Computed properties of BeMgCd2Te4 (P-42m)

BeMgCd2Te4 was derived from BeCd3Te4 (P-43m; itself a constructed crystal) by replacing 33.3% of the Cd by Mg in an ordered pattern.

Method
The geometry is from r2SCAN (our DFT code, 500 eV cutoff) under symmetry constraints. Single-point runs followed with the hybrid HSE06 (our DFT code). Values from PBEsol (our DFT code) and the machine-learned potential SevenNet-l3i5 follow a separate relaxation.

Computing times, on virtual CPUs of a shared Intel Xeon server
Method | k-points | One run
r2SCAN (our DFT code) | 4×4×4 | 75 s on 1 CPU
PBEsol (our DFT code) | 4×4×4 | 63 s on 1 CPU
SCAN (GPAW) | 4×4×4 | not given
TASK (VASP) | 4×4×4 | not given
HSE12s (VASP) | 3×3×3 | not given
HSE06 (our DFT code) | 3×3×3 | 1.7 min on 1 CPU
SevenNet-l3i5 | n/a | under 1 s on 1 CPU
One run is the wall time to compute the 8-atom cell from scratch, at fixed geometry with those k-points, plus any analysis of its bands, orbitals and charges, which differs between methods.

Spin-orbit coupling is left out of the properties listed below, though the crystal holds Te.

Structure
data_BeMgCd2Te4
_symmetry_space_group_name_H-M 'P-42m'
_symmetry_Int_Tables_number 111
_cell_length_a 6.323
_cell_length_b 6.323
_cell_length_c 6.274
_cell_angle_alpha 90
_cell_angle_beta 90
_cell_angle_gamma 90
loop_
_atom_site_label
_atom_site_fract_x
_atom_site_fract_y
_atom_site_fract_z
Be1 0 0 0
Mg1 0.5 0.5 0
Cd1 0 0.5 0.5
Te1 0.2306 0.7694 0.2247

Mg has 4 Te at 2.79 Å; Be has 4 Te at 2.50 Å; Cd has 4 Te at 2.83 Å.

Properties
Band gap (eV): r2SCAN gives 2.01, HSE06 gives 2.34, PBEsol gives 1.50
Formation energy (eV/atom): r2SCAN gives −0.630, PBEsol gives −0.454, SevenNet-l3i5 gives −0.531
Volume per atom (Å³): r2SCAN gives 31.35, PBEsol gives 30.51, SevenNet-l3i5 gives 32.37
Mean static permittivity: r2SCAN gives 9.5, PBEsol gives 10.2
Bulk modulus (GPa): PBEsol gives 44, SevenNet-l3i5 gives 39
Harmonic-mean electron mass (m_e): r2SCAN gives 0.154, PBEsol gives 0.128
Harmonic-mean hole mass (m_e): r2SCAN gives 0.34, PBEsol gives 0.29

In r2SCAN the gap is direct; the valence edge is mainly Te p; the conduction edge is mainly Cd s and Te s.

Stability
At 0 K, r2SCAN finds no imaginary vibration at the zone centre.